Relaxed point defects in Cu2HgSnTeS3 (Cm)

Each is one defect in a periodic cell, named by the atoms that it adds and removes. Nearby atoms may have rearranged, and its site needn't be the most stable one. Unless it was free, the lattice is the bulk crystal's, which may come from another functional.

Cu in place of one Sn atom (Cu13Hg6S18Sn5Te6, charge -1, atomic moments summing to 1.7 μB), loosely relaxed in r2SCAN:
48
Lattice="-3.9764 -8.1271 5.6616 3.9764 -8.1271 -5.6616 8.2226 -4.0635 5.6567" pbc="T T T"
S 4.081 -12.204 -1.374
Te 3.996 -8.113 -1.316
Cu 4.071 -10.351 -0.023
Cu 8.158 -9.902 -0.032
Cu 4.115 -5.869 0.01
Cu 0.03 -1.789 0.025
Cu 4.166 -14.001 0.069
S 10.175 -14.15 1.135
S 2.032 -14.13 1.104
S 1.995 -10.268 1.075
S 10.168 -10.252 1.112
S 6.102 -10.094 1.124
S 6.124 -6.173 1.13
S 2.044 -6.011 1.115
S 2.044 -2.118 1.143
S 6.115 -14.459 1.162
Cu 5.863 -16.282 2.539
Hg 6.164 -12.382 2.542
Sn 1.948 -12.201 2.635
Sn 10.064 -12.205 2.641
Hg 2.118 -8.163 2.645
Sn 6.008 -8.138 2.62
Sn 1.95 -4.071 2.652
Hg 2.316 -16.238 2.751
S 4.323 -16.26 4.226
Te 7.869 -16.262 4.229
S 0.112 -12.166 4.285
S 8.207 -12.2 4.261
S 4.168 -8.124 4.265
Te 4.076 -12.18 4.383
Te -0.017 -8.12 4.395
Te 8.112 -8.116 4.387
Te 4.071 -4.076 4.395
Cu 8.247 -18.404 5.58
Cu 4.18 -14.48 5.6
Cu 8.214 -14.101 5.58
Cu 8.208 -10.37 5.641
Cu 0.165 -10.35 5.711
Cu 4.148 -9.919 5.692
Cu 4.124 -6.327 5.695
S 6.192 -14.138 6.782
S 6.188 -10.251 6.791
S 2.158 -9.953 6.82
Hg 2.183 -12.025 8.202
Hg 6.283 -16.27 8.316
Sn 6.088 -12.195 8.313
Hg 6.167 -8.143 8.47
S 4.235 -12.176 9.936

Cu in place of one Sn atom (Cu13Hg6S18Sn5Te6, charge +1), loosely relaxed in r2SCAN:
48
Lattice="-3.9764 -8.1271 5.6616 3.9764 -8.1271 -5.6616 8.2226 -4.0635 5.6567" pbc="T T T"
S 4.079 -12.213 -1.374
Te 4.024 -8.121 -1.306
Cu 8.179 -9.886 -0.063
Cu 4.088 -10.367 -0.027
Cu 4.123 -5.876 -0.009
Cu 0.051 -1.785 0.009
Cu 4.185 -14.012 0.061
S 2.041 -14.11 1.092
S 10.186 -14.15 1.124
S 1.999 -10.261 1.058
S 10.186 -10.234 1.108
S 6.12 -10.079 1.107
S 6.126 -6.174 1.127
S 2.055 -6.015 1.11
S 2.074 -2.117 1.133
S 6.126 -14.452 1.185
Cu 5.873 -16.288 2.537
Hg 6.186 -12.326 2.528
Sn 1.95 -12.181 2.64
Sn 10.085 -12.198 2.631
Hg 2.143 -8.147 2.627
Sn 6.034 -8.135 2.637
Sn 1.962 -4.077 2.648
Hg 2.302 -16.249 2.711
Te 7.877 -16.263 4.22
S 4.325 -16.243 4.208
S 8.215 -12.195 4.241
S 0.125 -12.152 4.306
S 4.181 -8.125 4.273
Te 4.105 -12.193 4.376
Te 0.032 -8.131 4.405
Te 8.134 -8.119 4.396
Te 4.101 -4.07 4.4
Cu 8.273 -18.412 5.562
Cu 4.191 -14.489 5.601
Cu 8.244 -14.09 5.554
Cu 8.223 -10.382 5.632
Cu 0.237 -10.345 5.735
Cu 4.183 -9.934 5.693
Cu 4.122 -6.317 5.699
S 6.22 -14.136 6.775
S 6.214 -10.247 6.798
S 2.223 -9.956 6.859
Hg 2.192 -12.078 8.193
Hg 6.285 -16.263 8.313
Sn 6.106 -12.195 8.318
Hg 6.177 -8.131 8.453
S 4.246 -12.174 9.933

Cu in place of one Sn atom (Cu13Hg6S18Sn5Te6, atomic moments summing to 0.8 μB), loosely relaxed in r2SCAN:
48
Lattice="-3.9764 -8.1271 5.6616 3.9764 -8.1271 -5.6616 8.2226 -4.0635 5.6567" pbc="T T T"
S 4.073 -12.204 -1.372
Te 3.998 -8.116 -1.311
Cu 4.075 -10.352 -0.026
Cu 8.157 -9.89 -0.032
Cu 4.118 -5.874 0.003
Cu 0.031 -1.786 0.014
Cu 4.174 -14.002 0.061
S 2.036 -14.125 1.108
S 10.178 -14.15 1.133
S 1.998 -10.264 1.076
S 10.169 -10.245 1.111
S 6.102 -10.092 1.123
S 6.123 -6.17 1.129
S 2.045 -6.015 1.113
S 2.042 -2.118 1.147
S 6.114 -14.463 1.164
Cu 5.878 -16.283 2.546
Hg 6.153 -12.37 2.541
Sn 1.944 -12.193 2.64
Sn 10.078 -12.203 2.643
Hg 2.11 -8.157 2.639
Sn 6.022 -8.136 2.629
Hg 2.301 -16.242 2.737
Sn 1.949 -4.077 2.652
S 4.318 -16.259 4.214
Te 7.875 -16.256 4.24
S 0.106 -12.164 4.295
S 8.201 -12.21 4.251
S 4.166 -8.122 4.258
Te 4.074 -12.187 4.388
Te -0.01 -8.124 4.402
Te 8.119 -8.125 4.396
Te 4.071 -4.072 4.41
Cu 8.253 -18.407 5.58
Cu 4.179 -14.489 5.596
Cu 8.214 -14.087 5.593
Cu 8.207 -10.392 5.641
Cu 0.173 -10.351 5.715
Cu 4.146 -9.919 5.682
Cu 4.121 -6.332 5.696
S 6.188 -14.143 6.784
S 6.185 -10.249 6.789
S 2.163 -9.948 6.822
Hg 2.171 -12.036 8.2
Hg 6.279 -16.27 8.318
Sn 6.088 -12.194 8.311
Hg 6.165 -8.142 8.459
S 4.227 -12.168 9.933

Cu in place of one Sn atom (Cu13Hg6S18Sn5Te6, charge +1), loosely relaxed in HSE06:
48
Lattice="-3.9764 -8.1271 5.6616 3.9764 -8.1271 -5.6616 8.2226 -4.0635 5.6567" pbc="T T T"
S 4.067 -12.209 -1.435
Te 4.003 -8.124 -1.315
Cu 0.059 -14.364 -0.074
Cu 8.144 -9.867 -0.063
Cu 4.18 -14.009 0.044
Cu 4.095 -10.372 -0.023
Cu 0.007 -6.346 0.003
Cu 4.109 -5.872 -0.032
Cu 0.04 -1.786 0.011
S 2.042 -14.099 1.124
S 2.004 -10.268 1.093
S 10.179 -10.246 1.143
S 2.061 -5.995 1.145
S 6.154 -14.426 1.174
S 10.188 -14.139 1.165
S 6.109 -10.075 1.154
S 6.124 -6.175 1.165
S 2.089 -2.122 1.175
Cu 5.867 -16.273 2.525
Hg 6.195 -12.325 2.534
Sn 1.965 -12.176 2.636
Sn 10.111 -12.191 2.641
Hg 2.113 -8.127 2.619
Sn 6.057 -8.128 2.637
Hg 2.272 -16.247 2.717
Sn 1.971 -4.066 2.655
Te 7.859 -16.276 4.221
S 4.323 -16.237 4.186
S 0.129 -12.151 4.237
S 8.229 -12.2 4.19
S 4.183 -8.128 4.194
Te 4.104 -12.215 4.358
Te 0.023 -8.141 4.399
Te 8.143 -8.133 4.399
Te 4.099 -4.055 4.393
Cu 4.187 -14.504 5.619
Cu 8.236 -14.092 5.551
Cu 4.174 -9.938 5.65
Cu 0.255 -10.364 5.741
Cu 4.15 -6.331 5.68
S 6.211 -14.123 6.814
S 6.206 -10.255 6.831
S 2.244 -9.976 6.866
Hg 2.194 -12.077 8.208
Hg 6.279 -16.255 8.312
Sn 6.119 -12.188 8.324
Hg 6.158 -8.121 8.445
S 4.253 -12.18 9.885

Cu in place of one Sn atom (Cu13Hg6S18Sn5Te6, atomic moments summing to 0.8 μB), loosely relaxed in HSE06:
48
Lattice="-3.9764 -8.1271 5.6616 3.9764 -8.1271 -5.6616 8.2226 -4.0635 5.6567" pbc="T T T"
S 4.06 -12.2 -1.443
Te 3.995 -8.132 -1.307
Cu 0.041 -14.383 -0.046
Cu 4.166 -13.995 0.034
Cu 4.087 -10.377 -0.009
Cu 8.126 -9.877 -0.044
Cu 4.09 -5.876 -0.02
Cu 0.018 -1.777 0.007
S 2.042 -14.118 1.145
S 2.011 -10.27 1.127
S 10.162 -10.259 1.149
S 6.131 -14.436 1.157
S 10.174 -14.141 1.167
S 6.102 -10.084 1.171
S 6.103 -6.173 1.17
S 2.041 -5.995 1.155
S 2.059 -2.119 1.176
Cu 5.881 -16.269 2.547
Hg 6.153 -12.373 2.535
Sn 1.963 -12.193 2.644
Sn 10.088 -12.201 2.645
Hg 2.08 -8.137 2.643
Sn 6.039 -8.127 2.63
Hg 2.281 -16.241 2.743
Sn 1.957 -4.058 2.655
S 4.312 -16.249 4.196
S 0.11 -12.167 4.225
S 8.208 -12.211 4.196
S 4.172 -8.122 4.187
Te 7.863 -16.274 4.251
Te 4.09 -12.21 4.379
Te -0.022 -8.133 4.401
Te 8.126 -8.128 4.392
Te 4.08 -4.057 4.397
Cu 4.16 -14.507 5.627
Cu 8.219 -14.077 5.588
Cu 4.143 -9.92 5.645
Cu 0.204 -10.374 5.718
Cu 8.214 -10.411 5.656
Cu 4.137 -6.339 5.677
S 6.186 -14.125 6.817
S 6.186 -10.255 6.826
S 2.187 -9.963 6.829
Hg 2.163 -12.025 8.201
Hg 6.272 -16.259 8.311
Sn 6.103 -12.186 8.316
Hg 6.139 -8.132 8.447
S 4.227 -12.172 9.871

Cu in place of one Sn atom (Cu13Hg6S18Sn5Te6, charge -1, atomic moments summing to 1.6 μB), relaxed in HSE06:
48
Lattice="-3.9764 -8.1271 5.6616 3.9764 -8.1271 -5.6616 8.2226 -4.0635 5.6567" pbc="T T T"
S 4.069 -12.197 -1.447
Te 3.991 -8.13 -1.316
Cu 4.156 -13.996 0.04
Cu 4.085 -10.372 -0.005
Cu 8.127 -9.893 -0.042
Cu 4.088 -5.876 -0.016
Cu 0.019 -1.79 0.018
S 2.037 -14.121 1.141
S 2.008 -10.271 1.124
S 10.162 -10.265 1.15
S 6.131 -14.436 1.153
S 10.175 -14.139 1.17
S 6.102 -10.085 1.175
S 6.103 -6.172 1.172
S 2.042 -5.994 1.158
S 2.06 -2.119 1.177
Cu 5.857 -16.268 2.542
Hg 6.167 -12.391 2.545
Sn 1.969 -12.198 2.636
Sn 10.083 -12.201 2.646
Hg 2.092 -8.147 2.648
Sn 6.034 -8.127 2.622
Sn 1.962 -4.055 2.655
Hg 10.112 -16.258 2.805
Hg 2.297 -16.231 2.76
Te 7.851 -16.275 4.245
S 4.317 -16.248 4.211
S 0.113 -12.174 4.211
S 8.217 -12.197 4.204
S 4.177 -8.123 4.19
Te 4.084 -12.199 4.363
Te -0.021 -8.133 4.396
Te 8.115 -8.125 4.381
Te 4.085 -4.064 4.384
Cu 8.256 -18.435 5.601
Cu 4.16 -14.488 5.629
Cu 8.214 -14.093 5.57
Cu 0.189 -10.379 5.717
Cu 8.216 -10.394 5.664
Cu 4.146 -9.924 5.654
Cu 4.143 -6.334 5.682
S 6.186 -14.122 6.815
S 6.187 -10.256 6.828
S 2.179 -9.964 6.82
Hg 2.183 -12.004 8.209
Hg 6.268 -16.259 8.307
Sn 6.095 -12.189 8.313
S 4.236 -12.186 9.874

Cu in place of one Sn atom (Cu13Hg6S18Sn5Te6, charge -2, atomic moments summing to 0.8 μB), relaxed in HSE06:
48
Lattice="-3.9764 -8.1271 5.6616 3.9764 -8.1271 -5.6616 8.2226 -4.0635 5.6567" pbc="T T T"
S 4.083 -12.169 -1.468
Te 3.977 -8.133 -1.313
Cu 4.125 -13.968 -0.001
Cu 4.094 -10.37 0.009
Cu 8.126 -9.916 -0.028
Cu 4.087 -5.88 -0.009
Cu 0.018 -1.786 0.021
S 6.068 -14.46 1.115
S 2.022 -10.272 1.142
S 2.046 -14.144 1.162
S 10.165 -14.133 1.16
S 10.165 -10.282 1.154
S 6.111 -10.1 1.19
S 6.098 -6.155 1.187
S 2.038 -5.995 1.161
S 2.06 -2.106 1.177
Hg 6.148 -12.468 2.549
Cu 5.908 -16.289 2.555
Sn 1.984 -12.21 2.639
Sn 6.03 -8.125 2.605
Sn 1.979 -4.04 2.649
Sn 10.081 -12.211 2.651
Hg 2.103 -8.156 2.668
Hg 2.335 -16.191 2.805
S 4.331 -16.257 4.231
S 0.115 -12.177 4.205
S 8.209 -12.206 4.201
S 4.192 -8.113 4.19
Te 7.862 -16.285 4.266
Te 4.083 -12.187 4.367
Te -0.045 -8.12 4.384
Te 8.109 -8.117 4.373
Te 4.085 -4.079 4.373
Cu 8.25 -18.43 5.61
Cu 4.141 -14.481 5.632
Cu 8.208 -14.093 5.579
Cu 8.222 -10.391 5.65
Cu 4.156 -9.921 5.642
Cu 0.182 -10.376 5.702
Cu 4.116 -6.337 5.699
S 6.18 -14.129 6.802
S 6.193 -10.257 6.813
S 2.177 -9.95 6.784
Hg 2.186 -11.932 8.234
Hg 6.273 -16.268 8.29
Sn 6.096 -12.189 8.295
Hg 6.133 -8.139 8.47
S 4.244 -12.182 9.87

Cu in place of one Sn atom (Cu13Hg6S18Sn5Te6, charge -3), loosely relaxed in HSE06:
48
Lattice="-3.9764 -8.1271 5.6616 3.9764 -8.1271 -5.6616 8.2226 -4.0635 5.6567" pbc="T T T"
S 4.112 -12.175 -1.465
Te 3.985 -8.137 -1.326
Cu 4.135 -13.975 0.016
Cu 4.092 -10.37 0.008
Cu 8.123 -9.929 -0.036
Cu 4.081 -5.881 -0.01
Cu 0.018 -1.789 0.025
S 6.095 -14.445 1.114
S 2.026 -10.265 1.149
S 10.158 -10.291 1.145
S 2.053 -14.153 1.16
S 10.172 -14.131 1.162
S 6.106 -10.101 1.192
S 6.093 -6.156 1.181
S 2.035 -5.994 1.168
S 2.052 -2.111 1.171
Cu 5.916 -16.275 2.537
Hg 6.138 -12.482 2.549
Sn 1.995 -12.218 2.631
Sn 6.014 -8.124 2.593
Sn 10.066 -12.21 2.652
Hg 2.113 -8.165 2.679
Sn 2.001 -4.034 2.651
Hg 2.379 -16.191 2.828
Hg 10.12 -16.249 2.848
S 4.346 -16.266 4.247
S 0.102 -12.202 4.168
S 8.207 -12.191 4.214
S 4.194 -8.122 4.204
Te 7.861 -16.272 4.263
Te 4.078 -12.175 4.367
Te -0.044 -8.128 4.391
Te 8.101 -8.111 4.357
Te 4.095 -4.094 4.369
Cu 8.247 -18.414 5.61
Cu 4.145 -14.469 5.623
Cu 8.207 -14.102 5.563
Cu 0.148 -10.408 5.679
Cu 8.218 -10.375 5.659
Cu 4.131 -9.913 5.684
Cu 4.135 -6.346 5.701
S 6.178 -14.112 6.804
S 6.185 -10.25 6.824
S 2.115 -9.966 6.763
Hg 2.192 -11.896 8.229
Hg 6.261 -16.266 8.261
Sn 6.096 -12.184 8.303
S 4.248 -12.182 9.875
